Relaxed structures from a DFT study of acetic acid adsorbed on TiN(111), with a full layer of O in the places of the next N, and H on one O in three

They can include metastable forms and reference structures, such as a clean host or a free molecule. Learned potentials proposed many of the starting structures, and made any amorphous part.

A slab (C2H8N36O26Ti48), relaxed in r2SCAN+rVV10 with the first 48 atoms held:
120
Lattice="10.3475 0 0 -5.1737 8.9612 0 0 0 31" pbc="T T F"
O 1.725 0 5
O 6.898 0 5
O -0.862 1.494 5
O 4.311 1.494 5
O 1.725 2.987 5
O 6.898 2.987 5
O -0.862 4.481 5
O 4.311 4.481 5
O -3.449 5.974 5
O 1.725 5.974 5
O -0.862 7.468 5
O 4.311 7.468 5
Ti 3.449 0 5.95
Ti 8.623 0 5.95
Ti 0.862 1.494 5.95
Ti 6.036 1.494 5.95
Ti -1.725 2.987 5.95
Ti 3.449 2.987 5.95
Ti 0.862 4.481 5.95
Ti 6.036 4.481 5.95
Ti -1.725 5.974 5.95
Ti 3.449 5.974 5.95
Ti -4.311 7.468 5.95
Ti 0.862 7.468 5.95
N 0 0 7.17
N 5.174 0 7.17
N 2.587 1.494 7.17
N 7.761 1.494 7.17
N 0 2.987 7.17
N 5.174 2.987 7.17
N -2.587 4.481 7.17
N 2.587 4.481 7.17
N 0 5.974 7.17
N 5.174 5.974 7.17
N -2.587 7.468 7.17
N 2.587 7.468 7.17
Ti 1.725 0 8.389
Ti 6.898 0 8.389
Ti -0.862 1.494 8.389
Ti 4.311 1.494 8.389
Ti 1.725 2.987 8.389
Ti 6.898 2.987 8.389
Ti -0.862 4.481 8.389
Ti 4.311 4.481 8.389
Ti -3.449 5.974 8.389
Ti 1.725 5.974 8.389
Ti -0.862 7.468 8.389
Ti 4.311 7.468 8.389
N 0.861 1.498 9.615
N 6.034 1.497 9.617
N -1.72 2.989 9.617
N 3.453 2.987 9.617
N 0.859 4.478 9.615
N 6.034 4.477 9.613
N -1.726 5.978 9.616
N 3.445 5.978 9.614
N -4.307 7.469 9.614
N 0.865 7.468 9.617
N -1.725 8.958 9.614
N 3.447 8.957 9.612
Ti -0.002 0.002 10.832
Ti 5.173 0 10.845
Ti 2.585 1.493 10.841
Ti 7.763 1.491 10.839
Ti 2.586 4.481 10.839
Ti 7.759 4.48 10.839
Ti -0.002 5.974 10.842
Ti 5.17 5.973 10.833
Ti 0.003 2.987 10.857
Ti 5.176 2.99 10.854
Ti -2.587 7.47 10.857
Ti 2.587 7.47 10.856
N -0.856 1.504 12.066
N 4.313 1.498 12.074
N 1.712 2.989 12.07
N 6.884 2.987 12.07
N -0.858 4.474 12.074
N 4.319 4.469 12.069
N -3.44 5.975 12.06
N 1.729 5.985 12.071
N -0.875 7.468 12.078
N 4.297 7.467 12.06
N 1.727 8.949 12.068
N -3.439 8.956 12.064
Ti 8.65 0.067 13.235
Ti 0.903 1.429 13.245
Ti 5.979 7.46 13.211
Ti 3.485 0.058 13.281
Ti 6.08 1.425 13.251
Ti 3.368 2.983 13.252
Ti 8.542 2.991 13.251
Ti 0.905 4.551 13.258
Ti 6.074 4.558 13.261
Ti -1.688 5.919 13.274
Ti 3.49 5.907 13.251
Ti 0.787 7.468 13.264
O 5.174 0.003 14.271
O 2.582 1.491 14.273
O 7.764 1.49 14.268
O 2.588 4.479 14.271
O 7.755 4.476 14.27
O 0.001 5.967 14.272
O 5.172 5.978 14.268
O 5.175 8.953 14.298
O -0.002 2.985 14.385
O 5.174 2.984 14.384
O -2.606 7.467 14.365
O 2.599 7.468 14.386
H -0.007 2.992 15.347
H 5.18 2.964 15.346
H -2.849 7.445 15.328
H 2.686 7.478 15.348
H 4.943 8.417 15.767
O 4.599 7.935 16.587
O -3.627 7.215 16.78
C 5.55 7.187 17.123
H 4.436 5.504 17.73
C 5.037 6.286 18.201
H 5.864 5.834 18.739
H 4.382 6.831 18.88

A slab (C2H8N36O26Ti48), relaxed in r2SCAN+rVV10 with the first 48 atoms held:
120
Lattice="10.3475 0 0 -5.1737 8.9612 0 0 0 31" pbc="T T F"
O 1.725 0 5
O 6.898 0 5
O -0.862 1.494 5
O 4.311 1.494 5
O 1.725 2.987 5
O 6.898 2.987 5
O -0.862 4.481 5
O 4.311 4.481 5
O -3.449 5.974 5
O 1.725 5.974 5
O -0.862 7.468 5
O 4.311 7.468 5
Ti 3.449 0 5.95
Ti 8.623 0 5.95
Ti 0.862 1.494 5.95
Ti 6.036 1.494 5.95
Ti -1.725 2.987 5.95
Ti 3.449 2.987 5.95
Ti 0.862 4.481 5.95
Ti 6.036 4.481 5.95
Ti -1.725 5.974 5.95
Ti 3.449 5.974 5.95
Ti -4.311 7.468 5.95
Ti 0.862 7.468 5.95
N 0 0 7.17
N 5.174 0 7.17
N 2.587 1.494 7.17
N 7.761 1.494 7.17
N 0 2.987 7.17
N 5.174 2.987 7.17
N -2.587 4.481 7.17
N 2.587 4.481 7.17
N 0 5.974 7.17
N 5.174 5.974 7.17
N -2.587 7.468 7.17
N 2.587 7.468 7.17
Ti 1.725 0 8.389
Ti 6.898 0 8.389
Ti -0.862 1.494 8.389
Ti 4.311 1.494 8.389
Ti 1.725 2.987 8.389
Ti 6.898 2.987 8.389
Ti -0.862 4.481 8.389
Ti 4.311 4.481 8.389
Ti -3.449 5.974 8.389
Ti 1.725 5.974 8.389
Ti -0.862 7.468 8.389
Ti 4.311 7.468 8.389
N 0.861 1.498 9.615
N 6.033 1.497 9.617
N -1.72 2.988 9.617
N 3.453 2.987 9.616
N 0.86 4.478 9.615
N 6.035 4.477 9.613
N -1.725 5.978 9.617
N 3.447 5.979 9.614
N -4.307 7.468 9.614
N 0.865 7.469 9.617
N -1.726 8.957 9.614
N 3.445 8.959 9.612
Ti 5.171 -0.001 10.842
Ti 10.344 0 10.833
Ti 2.586 1.493 10.839
Ti 7.76 1.493 10.84
Ti 2.59 4.482 10.84
Ti 7.759 4.479 10.841
Ti 0 5.973 10.844
Ti 5.172 5.971 10.832
Ti 0.003 2.988 10.854
Ti 5.176 2.992 10.858
Ti -2.587 7.468 10.857
Ti 2.587 7.469 10.856
N -0.856 1.503 12.068
N 4.314 1.498 12.073
N 1.711 2.988 12.07
N 6.886 2.985 12.07
N -0.858 4.473 12.075
N 4.32 4.468 12.068
N -3.441 5.977 12.063
N 1.726 5.984 12.067
N -0.875 7.468 12.078
N 4.297 7.469 12.06
N 1.731 8.948 12.072
N -3.438 8.958 12.061
Ti 3.477 5.908 13.228
Ti 5.98 7.478 13.212
Ti 3.486 0.057 13.281
Ti 8.665 0.069 13.258
Ti 0.9 1.419 13.253
Ti 6.077 1.425 13.25
Ti 3.369 2.984 13.251
Ti 8.541 2.992 13.252
Ti 6.077 4.546 13.251
Ti 0.908 4.551 13.258
Ti -1.688 5.917 13.275
Ti 0.788 7.468 13.264
O 5.174 0.001 14.271
O 2.581 1.491 14.27
O 7.763 1.489 14.271
O 2.59 4.479 14.268
O 7.755 4.478 14.273
O 0.001 5.966 14.271
O 5.176 5.978 14.297
O 5.172 8.952 14.268
O 0 2.985 14.384
O 5.172 2.984 14.385
O -2.605 7.463 14.365
O 2.599 7.462 14.385
H 0.006 2.995 15.346
H 5.168 2.968 15.347
H 2.687 7.446 15.347
H -2.848 7.481 15.328
H 4.942 6.515 15.768
O 4.599 7.002 16.585
O -3.625 7.716 16.778
C 5.552 7.752 17.117
H 9.625 0.489 17.704
C 5.038 8.664 18.186
H 0.691 0.148 18.729
H 4.37 8.129 18.86

A slab (C2H8N36O26Ti48), relaxed in r2SCAN+rVV10 with the first 48 atoms held:
120
Lattice="10.3475 0 0 -5.1737 8.9612 0 0 0 31" pbc="T T F"
O 1.725 0 5
O 6.898 0 5
O -0.862 1.494 5
O 4.311 1.494 5
O 1.725 2.987 5
O 6.898 2.987 5
O -0.862 4.481 5
O 4.311 4.481 5
O -3.449 5.974 5
O 1.725 5.974 5
O -0.862 7.468 5
O 4.311 7.468 5
Ti 3.449 0 5.95
Ti 8.623 0 5.95
Ti 0.862 1.494 5.95
Ti 6.036 1.494 5.95
Ti -1.725 2.987 5.95
Ti 3.449 2.987 5.95
Ti 0.862 4.481 5.95
Ti 6.036 4.481 5.95
Ti -1.725 5.974 5.95
Ti 3.449 5.974 5.95
Ti -4.311 7.468 5.95
Ti 0.862 7.468 5.95
N 0 0 7.17
N 5.174 0 7.17
N 2.587 1.494 7.17
N 7.761 1.494 7.17
N 0 2.987 7.17
N 5.174 2.987 7.17
N -2.587 4.481 7.17
N 2.587 4.481 7.17
N 0 5.974 7.17
N 5.174 5.974 7.17
N -2.587 7.468 7.17
N 2.587 7.468 7.17
Ti 1.725 0 8.389
Ti 6.898 0 8.389
Ti -0.862 1.494 8.389
Ti 4.311 1.494 8.389
Ti 1.725 2.987 8.389
Ti 6.898 2.987 8.389
Ti -0.862 4.481 8.389
Ti 4.311 4.481 8.389
Ti -3.449 5.974 8.389
Ti 1.725 5.974 8.389
Ti -0.862 7.468 8.389
Ti 4.311 7.468 8.389
N 0.859 1.498 9.615
N 6.035 1.498 9.614
N -1.722 2.989 9.616
N 3.454 2.988 9.615
N 0.859 4.478 9.615
N 6.034 4.478 9.615
N -1.727 5.978 9.617
N 3.449 5.977 9.617
N -4.308 7.467 9.616
N 0.868 7.467 9.615
N -1.727 8.958 9.613
N 3.448 8.957 9.614
Ti 0.003 0 10.84
Ti 2.582 1.494 10.832
Ti 7.76 1.492 10.838
Ti -2.587 4.481 10.843
Ti 2.586 4.476 10.84
Ti -0.002 5.977 10.841
Ti 5.174 5.973 10.844
Ti 0 8.958 10.832
Ti 0 2.989 10.857
Ti 5.175 2.989 10.857
Ti -2.585 7.474 10.857
Ti 2.59 7.468 10.854
N -0.859 1.503 12.067
N 4.316 1.502 12.057
N 1.712 2.988 12.069
N 6.884 2.99 12.072
N -0.857 4.471 12.073
N 4.322 4.472 12.07
N -3.447 5.978 12.078
N 1.73 5.984 12.069
N -0.872 7.461 12.063
N 4.3 7.469 12.072
N 1.731 8.95 12.069
N -3.447 8.95 12.065
Ti 3.493 0.052 13.216
Ti 0.9 1.429 13.24
Ti 3.386 3.001 13.244
Ti 8.669 0.07 13.257
Ti 6.075 1.435 13.254
Ti 8.542 2.987 13.252
Ti 6.068 4.537 13.287
Ti 0.901 4.553 13.258
Ti -1.689 5.908 13.26
Ti 3.487 5.904 13.252
Ti 0.779 7.477 13.253
Ti 5.959 7.466 13.259
O 0.003 0.001 14.272
O 5.167 0.003 14.269
O 2.592 1.494 14.298
O 7.759 1.487 14.266
O -2.585 4.476 14.272
O 2.582 4.477 14.268
O 0.001 5.976 14.273
O 5.168 5.975 14.272
O -0.003 2.984 14.384
O 5.158 2.967 14.366
O -2.583 7.479 14.383
O 2.587 7.466 14.383
H 5.056 2.755 15.332
H -0.019 2.978 15.346
H 2.603 7.459 15.346
H -2.541 7.572 15.344
H 2.924 1.051 15.789
O 3.19 0.493 16.589
O 4.88 1.965 16.778
C 4.34 0.917 17.092
H 0.099 8.047 17.546
C -0.257 8.926 18.09
H 5.746 0.427 18.617
H -1.023 8.587 18.786

A slab (C2H8N36O26Ti48), relaxed in r2SCAN+rVV10 with the first 48 atoms held:
120
Lattice="10.3475 0 0 -5.1737 8.9612 0 0 0 31" pbc="T T F"
O 1.725 0 5
O 6.898 0 5
O -0.862 1.494 5
O 4.311 1.494 5
O 1.725 2.987 5
O 6.898 2.987 5
O -0.862 4.481 5
O 4.311 4.481 5
O -3.449 5.974 5
O 1.725 5.974 5
O -0.862 7.468 5
O 4.311 7.468 5
Ti 3.449 0 5.95
Ti 8.623 0 5.95
Ti 0.862 1.494 5.95
Ti 6.036 1.494 5.95
Ti -1.725 2.987 5.95
Ti 3.449 2.987 5.95
Ti 0.862 4.481 5.95
Ti 6.036 4.481 5.95
Ti -1.725 5.974 5.95
Ti 3.449 5.974 5.95
Ti -4.311 7.468 5.95
Ti 0.862 7.468 5.95
N 0 0 7.17
N 5.174 0 7.17
N 2.587 1.494 7.17
N 7.761 1.494 7.17
N 0 2.987 7.17
N 5.174 2.987 7.17
N -2.587 4.481 7.17
N 2.587 4.481 7.17
N 0 5.974 7.17
N 5.174 5.974 7.17
N -2.587 7.468 7.17
N 2.587 7.468 7.17
Ti 1.725 0 8.389
Ti 6.898 0 8.389
Ti -0.862 1.494 8.389
Ti 4.311 1.494 8.389
Ti 1.725 2.987 8.389
Ti 6.898 2.987 8.389
Ti -0.862 4.481 8.389
Ti 4.311 4.481 8.389
Ti -3.449 5.974 8.389
Ti 1.725 5.974 8.389
Ti -0.862 7.468 8.389
Ti 4.311 7.468 8.389
N 0.86 1.497 9.616
N 6.035 1.497 9.617
N -1.721 2.987 9.617
N 3.454 2.987 9.615
N 0.859 4.476 9.613
N 6.035 4.476 9.612
N -1.726 5.979 9.616
N 3.447 5.978 9.615
N -4.306 7.469 9.615
N 0.866 7.47 9.617
N -1.726 8.959 9.615
N 3.446 8.958 9.615
Ti 5.174 0 10.844
Ti 2.585 1.497 10.841
Ti 7.76 1.492 10.842
Ti -2.587 4.48 10.839
Ti 2.583 4.479 10.832
Ti 0.002 5.973 10.84
Ti 5.173 5.975 10.833
Ti 5.172 8.959 10.84
Ti 0.002 2.99 10.858
Ti 5.175 2.988 10.857
Ti -2.584 7.471 10.854
Ti 2.589 7.466 10.855
N -0.858 1.5 12.071
N 4.321 1.499 12.069
N 1.712 2.986 12.069
N 6.884 2.985 12.072
N -0.857 4.469 12.068
N 4.318 4.47 12.059
N -3.444 5.983 12.068
N 1.726 5.983 12.064
N -0.874 7.467 12.072
N 4.301 7.474 12.063
N -3.442 8.949 12.07
N 1.729 8.955 12.079
Ti 3.386 2.975 13.24
Ti 0.9 4.545 13.246
Ti 3.494 5.923 13.213
Ti 3.488 0.073 13.26
Ti 8.66 0.068 13.267
Ti 0.901 1.422 13.251
Ti 6.068 1.439 13.281
Ti 8.542 2.988 13.252
Ti 6.074 4.54 13.26
Ti -1.679 5.905 13.251
Ti 0.785 7.47 13.259
Ti 5.954 7.46 13.252
O 2.582 1.491 14.268
O 7.763 1.491 14.272
O 2.593 4.476 14.299
O 7.759 4.481 14.266
O 0.004 5.968 14.272
O 5.168 5.966 14.269
O -0.005 8.954 14.272
O 5.174 8.954 14.273
O -0.002 2.984 14.384
O 5.159 3 14.365
O -2.587 7.463 14.384
O 2.591 7.451 14.384
H -0.018 2.98 15.347
H 5.051 3.202 15.333
H 2.629 7.357 15.345
H -2.573 7.458 15.346
H 2.93 4.905 15.783
O 3.183 5.442 16.603
O 4.863 3.957 16.789
C 4.312 4.992 17.128
H 5.233 6.798 17.705
C 4.854 5.895 18.19
H 5.661 5.404 18.725
H 4.064 6.204 18.873

A slab (C2H8N36O26Ti48), relaxed in r2SCAN+rVV10 with the first 48 atoms held:
120
Lattice="10.3475 0 0 -5.1737 8.9612 0 0 0 31" pbc="T T F"
O 1.725 0 5
O 6.898 0 5
O -0.862 1.494 5
O 4.311 1.494 5
O 1.725 2.987 5
O 6.898 2.987 5
O -0.862 4.481 5
O 4.311 4.481 5
O -3.449 5.974 5
O 1.725 5.974 5
O -0.862 7.468 5
O 4.311 7.468 5
Ti 3.449 0 5.95
Ti 8.623 0 5.95
Ti 0.862 1.494 5.95
Ti 6.036 1.494 5.95
Ti -1.725 2.987 5.95
Ti 3.449 2.987 5.95
Ti 0.862 4.481 5.95
Ti 6.036 4.481 5.95
Ti -1.725 5.974 5.95
Ti 3.449 5.974 5.95
Ti -4.311 7.468 5.95
Ti 0.862 7.468 5.95
N 0 0 7.17
N 5.174 0 7.17
N 2.587 1.494 7.17
N 7.761 1.494 7.17
N 0 2.987 7.17
N 5.174 2.987 7.17
N -2.587 4.481 7.17
N 2.587 4.481 7.17
N 0 5.974 7.17
N 5.174 5.974 7.17
N -2.587 7.468 7.17
N 2.587 7.468 7.17
Ti 1.725 0 8.389
Ti 6.898 0 8.389
Ti -0.862 1.494 8.389
Ti 4.311 1.494 8.389
Ti 1.725 2.987 8.389
Ti 6.898 2.987 8.389
Ti -0.862 4.481 8.389
Ti 4.311 4.481 8.389
Ti -3.449 5.974 8.389
Ti 1.725 5.974 8.389
Ti -0.862 7.468 8.389
Ti 4.311 7.468 8.389
N 0.861 1.498 9.616
N 6.034 1.497 9.616
N -1.721 2.988 9.616
N 3.454 2.988 9.615
N 0.86 4.477 9.614
N 6.034 4.477 9.613
N -1.727 5.978 9.616
N 3.448 5.978 9.616
N -4.307 7.469 9.616
N 0.867 7.468 9.616
N -1.726 8.958 9.614
N 3.447 8.958 9.614
Ti -0.001 0 10.839
Ti 2.585 1.493 10.837
Ti 7.76 1.492 10.839
Ti -2.587 4.481 10.839
Ti 2.586 4.479 10.837
Ti -0.001 5.973 10.839
Ti 5.174 5.974 10.838
Ti 0.001 8.959 10.838
Ti -0.001 2.989 10.856
Ti 5.176 2.989 10.858
Ti -2.585 7.471 10.857
Ti 2.589 7.469 10.856
N -0.857 1.501 12.068
N 4.315 1.502 12.067
N 1.714 2.987 12.07
N 6.886 2.987 12.068
N -0.855 4.471 12.069
N 4.317 4.47 12.068
N -3.445 5.981 12.07
N 1.729 5.983 12.068
N -0.875 7.468 12.07
N 4.298 7.468 12.07
N -3.442 8.949 12.069
N 1.73 8.952 12.071
Ti 0.905 1.424 13.247
Ti 8.545 2.987 13.242
Ti -1.685 5.904 13.248
Ti 3.491 5.903 13.25
Ti 0.78 7.47 13.25
Ti 5.954 7.466 13.25
Ti 3.492 0.073 13.257
Ti 8.664 0.071 13.255
Ti 6.069 1.434 13.256
Ti 3.38 2.988 13.259
Ti 6.069 4.541 13.262
Ti 0.905 4.552 13.255
O 2.584 1.49 14.27
O 7.76 1.49 14.279
O 2.584 4.479 14.271
O 7.759 4.479 14.279
O -0.001 5.97 14.274
O 5.173 5.972 14.274
O -0.001 8.958 14.274
O 5.172 8.96 14.273
O 0 2.984 14.385
O 5.171 2.984 14.366
O -2.588 7.467 14.383
O 2.585 7.463 14.383
H 0.034 2.979 15.346
H 2.585 7.441 15.345
H -2.589 7.478 15.345
H 5.139 2.981 15.358
H 7.611 2.115 16.485
H 7.618 3.85 16.491
O 5.085 2.982 17.008
C 7.488 2.981 17.142
C 6.103 2.986 17.675
H 8.227 2.977 17.939
O 6.038 2.997 19.017
H 5.096 2.999 19.244

A slab (H4N36O24Ti48), relaxed in r2SCAN+rVV10 with the first 48 atoms held:
112
Lattice="10.3475 0 0 -5.1737 8.9612 0 0 0 27" pbc="T T F"
O 1.725 0 5
O 6.898 0 5
O -0.862 1.494 5
O 4.311 1.494 5
O 1.725 2.987 5
O 6.898 2.987 5
O -0.862 4.481 5
O 4.311 4.481 5
O -3.449 5.974 5
O 1.725 5.974 5
O -0.862 7.468 5
O 4.311 7.468 5
Ti 3.449 0 5.95
Ti 8.623 0 5.95
Ti 0.862 1.494 5.95
Ti 6.036 1.494 5.95
Ti -1.725 2.987 5.95
Ti 3.449 2.987 5.95
Ti 0.862 4.481 5.95
Ti 6.036 4.481 5.95
Ti -1.725 5.974 5.95
Ti 3.449 5.974 5.95
Ti -4.311 7.468 5.95
Ti 0.862 7.468 5.95
N 0 0 7.17
N 5.174 0 7.17
N 2.587 1.494 7.17
N 7.761 1.494 7.17
N 0 2.987 7.17
N 5.174 2.987 7.17
N -2.587 4.481 7.17
N 2.587 4.481 7.17
N 0 5.974 7.17
N 5.174 5.974 7.17
N -2.587 7.468 7.17
N 2.587 7.468 7.17
Ti 1.725 0 8.389
Ti 6.898 0 8.389
Ti -0.862 1.494 8.389
Ti 4.311 1.494 8.389
Ti 1.725 2.987 8.389
Ti 6.898 2.987 8.389
Ti -0.862 4.481 8.389
Ti 4.311 4.481 8.389
Ti -3.449 5.974 8.389
Ti 1.725 5.974 8.389
Ti -0.862 7.468 8.389
Ti 4.311 7.468 8.389
N 0.861 1.498 9.616
N 6.034 1.498 9.616
N -1.72 2.988 9.616
N 3.453 2.988 9.616
N 0.86 4.477 9.614
N 6.034 4.477 9.613
N -1.726 5.978 9.616
N 3.447 5.978 9.616
N -4.307 7.468 9.616
N 0.867 7.468 9.616
N -1.727 8.958 9.614
N 3.447 8.958 9.613
Ti 0 -0.001 10.838
Ti 5.174 -0.001 10.838
Ti 2.586 1.493 10.838
Ti 7.76 1.492 10.838
Ti 2.587 4.48 10.838
Ti 7.76 4.48 10.838
Ti -0.001 5.974 10.838
Ti 5.173 5.973 10.838
Ti 0.002 2.989 10.857
Ti 5.175 2.989 10.857
Ti -2.586 7.47 10.857
Ti 2.588 7.47 10.857
N -0.858 1.502 12.069
N 4.316 1.502 12.068
N 1.712 2.987 12.07
N 6.885 2.987 12.07
N -0.856 4.469 12.069
N 4.318 4.47 12.07
N -3.444 5.982 12.068
N 1.73 5.982 12.069
N -0.876 7.468 12.069
N 4.299 7.468 12.07
N -3.443 8.951 12.069
N 1.731 8.95 12.07
Ti 3.368 2.987 13.25
Ti 8.542 2.988 13.25
Ti 0.781 7.468 13.249
Ti 5.956 7.468 13.249
Ti 3.49 0.071 13.257
Ti 8.664 0.071 13.258
Ti 0.902 1.423 13.251
Ti 6.077 1.423 13.251
Ti 0.904 4.552 13.257
Ti 6.077 4.553 13.258
Ti -1.683 5.904 13.25
Ti 3.491 5.904 13.251
O 2.586 1.491 14.272
O 7.759 1.491 14.272
O 2.585 4.479 14.272
O 7.759 4.478 14.271
O -0.002 5.971 14.271
O 5.172 5.971 14.272
O -0.003 8.958 14.272
O 5.172 8.959 14.273
O -0.002 2.985 14.383
O 5.172 2.984 14.383
O -2.586 7.465 14.383
O 2.583 7.464 14.383
H -0.006 2.979 15.346
H 5.168 2.979 15.346
H -2.585 7.46 15.345
H 2.578 7.458 15.346

A slab (C2H8N36O26Ti48), relaxed in rev-vdW-DF2 with the first 48 atoms held:
120
Lattice="10.362 0 0 -5.181 8.9737 0 0 0 31.0434" pbc="T T F"
O 1.727 0 5.007
O 6.908 0 5.007
O -0.863 1.496 5.007
O 4.317 1.496 5.007
O 1.727 2.991 5.007
O 6.908 2.991 5.007
O -0.863 4.487 5.007
O 4.317 4.487 5.007
O -3.454 5.982 5.007
O 1.727 5.982 5.007
O -0.863 7.479 5.007
O 4.317 7.479 5.007
Ti 3.454 0 5.958
Ti 8.635 0 5.958
Ti 0.863 1.496 5.958
Ti 6.045 1.496 5.958
Ti -1.727 2.991 5.958
Ti 3.454 2.991 5.958
Ti 0.863 4.487 5.958
Ti 6.045 4.487 5.958
Ti -1.727 5.982 5.958
Ti 3.454 5.982 5.958
Ti -4.317 7.479 5.958
Ti 0.863 7.479 5.958
N 0 0 7.18
N 5.181 0 7.18
N 2.591 1.496 7.18
N 7.772 1.496 7.18
N 0 2.991 7.18
N 5.181 2.991 7.18
N -2.591 4.487 7.18
N 2.591 4.487 7.18
N 0 5.982 7.18
N 5.181 5.982 7.18
N -2.591 7.479 7.18
N 2.591 7.479 7.18
Ti 1.727 0 8.401
Ti 6.908 0 8.401
Ti -0.863 1.496 8.401
Ti 4.317 1.496 8.401
Ti 1.727 2.991 8.401
Ti 6.908 2.991 8.401
Ti -0.863 4.487 8.401
Ti 4.317 4.487 8.401
Ti -3.454 5.982 8.401
Ti 1.727 5.982 8.401
Ti -0.863 7.479 8.401
Ti 4.317 7.479 8.401
N 0.863 1.5 9.629
N 6.043 1.5 9.63
N -1.723 2.993 9.63
N 3.459 2.992 9.63
N 0.861 4.484 9.629
N 6.043 4.484 9.627
N -1.728 5.987 9.629
N 3.45 5.986 9.628
N -4.313 7.479 9.628
N 0.867 7.479 9.63
N -1.727 8.971 9.627
N 3.451 8.97 9.626
Ti 10.36 0.002 10.848
Ti 5.177 5.983 10.849
Ti 5.181 0.001 10.857
Ti 2.589 1.496 10.854
Ti 7.775 1.494 10.855
Ti 0.003 2.99 10.872
Ti 5.184 2.994 10.87
Ti -2.591 4.487 10.855
Ti 2.59 4.487 10.854
Ti -0.002 5.982 10.855
Ti -2.589 7.481 10.871
Ti 2.591 7.48 10.871
N -0.857 1.506 12.082
N 4.32 1.502 12.087
N 1.715 2.994 12.084
N 6.894 2.991 12.085
N -0.859 4.481 12.089
N 4.324 4.476 12.085
N -3.444 5.983 12.074
N 1.733 5.993 12.085
N -0.876 7.478 12.089
N 4.303 7.477 12.076
N -3.444 8.969 12.076
N 1.731 8.962 12.082
Ti 5.991 7.467 13.228
Ti 3.489 0.056 13.295
Ti 8.666 0.066 13.256
Ti 0.906 1.433 13.26
Ti 6.088 1.427 13.269
Ti 3.373 2.986 13.269
Ti 8.555 2.994 13.268
Ti 0.905 4.558 13.274
Ti 6.083 4.563 13.278
Ti -1.693 5.931 13.292
Ti 3.497 5.916 13.27
Ti 0.788 7.478 13.275
O 5.182 0.001 14.296
O 2.585 1.492 14.299
O 7.775 1.491 14.295
O 2.591 4.485 14.296
O 7.767 4.483 14.296
O 0.001 5.978 14.297
O 5.181 5.988 14.294
O -5.175 8.962 14.326
O -0.001 2.989 14.41
O 5.181 2.989 14.409
O -2.608 7.481 14.384
O 2.599 7.479 14.413
H -0.005 2.997 15.383
H 5.182 2.976 15.382
H -2.82 7.495 15.376
H 2.629 7.489 15.387
H 5.099 8.515 15.82
O 4.852 8.18 16.76
O -3.377 7.417 16.882
C 5.857 7.551 17.355
H 4.843 6.105 18.541
C 5.48 6.988 18.698
H 6.379 6.689 19.245
H 4.895 7.715 19.274

A slab (C2H8N36O26Ti48), relaxed in vdW-DF2 with the first 48 atoms held:
120
Lattice="10.6041 0 0 -5.3021 9.1834 0 0 0 31.7688" pbc="T T F"
O 1.768 0 5.124
O 7.069 0 5.124
O -0.883 1.531 5.124
O 4.418 1.531 5.124
O 1.768 3.061 5.124
O 7.069 3.061 5.124
O -0.883 4.592 5.124
O 4.418 4.592 5.124
O -3.535 6.122 5.124
O 1.768 6.122 5.124
O -0.883 7.653 5.124
O 4.418 7.653 5.124
Ti 3.534 0 6.098
Ti 8.837 0 6.098
Ti 0.883 1.531 6.098
Ti 6.186 1.531 6.098
Ti -1.768 3.061 6.098
Ti 3.534 3.061 6.098
Ti 0.883 4.592 6.098
Ti 6.186 4.592 6.098
Ti -1.768 6.122 6.098
Ti 3.534 6.122 6.098
Ti -4.418 7.653 6.098
Ti 0.883 7.653 6.098
N 0 0 7.348
N 5.302 0 7.348
N 2.651 1.531 7.348
N 7.953 1.531 7.348
N 0 3.061 7.348
N 5.302 3.061 7.348
N -2.651 4.592 7.348
N 2.651 4.592 7.348
N 0 6.122 7.348
N 5.302 6.122 7.348
N -2.651 7.653 7.348
N 2.651 7.653 7.348
Ti 1.768 0 8.597
Ti 7.069 0 8.597
Ti -0.883 1.531 8.597
Ti 4.418 1.531 8.597
Ti 1.768 3.061 8.597
Ti 7.069 3.061 8.597
Ti -0.883 4.592 8.597
Ti 4.418 4.592 8.597
Ti -3.535 6.122 8.597
Ti 1.768 6.122 8.597
Ti -0.883 7.653 8.597
Ti 4.418 7.653 8.597
N 6.183 4.587 9.85
N 3.532 9.179 9.849
N 0.882 1.536 9.852
N 6.184 1.535 9.853
N -1.762 3.063 9.853
N 3.539 3.061 9.854
N 0.88 4.588 9.852
N -1.769 6.127 9.853
N 3.531 6.127 9.85
N -4.413 7.654 9.851
N 0.887 7.654 9.853
N -1.768 9.18 9.852
Ti -0.001 0.002 11.091
Ti 5.302 0 11.105
Ti 2.649 1.529 11.102
Ti 7.955 1.529 11.097
Ti 0.004 3.062 11.131
Ti 5.305 3.064 11.128
Ti -2.652 4.592 11.1
Ti 2.651 4.592 11.098
Ti -0.002 6.122 11.102
Ti 5.298 6.122 11.092
Ti -2.65 7.657 11.131
Ti 2.652 7.656 11.131
N -0.877 1.54 12.362
N 4.42 1.535 12.369
N 1.757 3.063 12.367
N 7.058 3.061 12.366
N -0.879 4.585 12.37
N 4.425 4.581 12.365
N -3.527 6.123 12.358
N 1.772 6.131 12.366
N -0.894 7.653 12.374
N 4.406 7.653 12.356
N -3.527 9.18 12.361
N 1.77 9.173 12.364
Ti 6.115 7.65 13.54
Ti 3.58 0.072 13.61
Ti 8.874 0.078 13.566
Ti 0.929 1.452 13.578
Ti 6.237 1.453 13.58
Ti 3.442 3.058 13.58
Ti 8.745 3.066 13.579
Ti 0.933 4.672 13.587
Ti 6.231 4.681 13.591
Ti 3.581 6.045 13.578
Ti -1.721 6.055 13.601
Ti 0.798 7.654 13.593
O 5.304 0.003 14.608
O 2.647 1.528 14.609
O 7.958 1.528 14.603
O 2.653 4.591 14.608
O 7.947 4.589 14.605
O 0.001 6.116 14.608
O 5.298 6.123 14.601
O 5.301 9.179 14.629
O -0.001 3.06 14.724
O 5.303 3.059 14.724
O -2.665 7.651 14.707
O 2.662 7.652 14.722
H 5.308 3.037 15.694
H -0.006 3.068 15.694
H -2.842 7.626 15.677
H 2.741 7.66 15.692
H 5.046 8.625 16.298
O 4.667 8.068 17.035
O -3.791 7.331 17.242
C 5.624 7.234 17.52
H 4.509 5.447 17.799
C 5.045 6.168 18.424
H 5.842 5.661 18.96
H 4.325 6.598 19.121
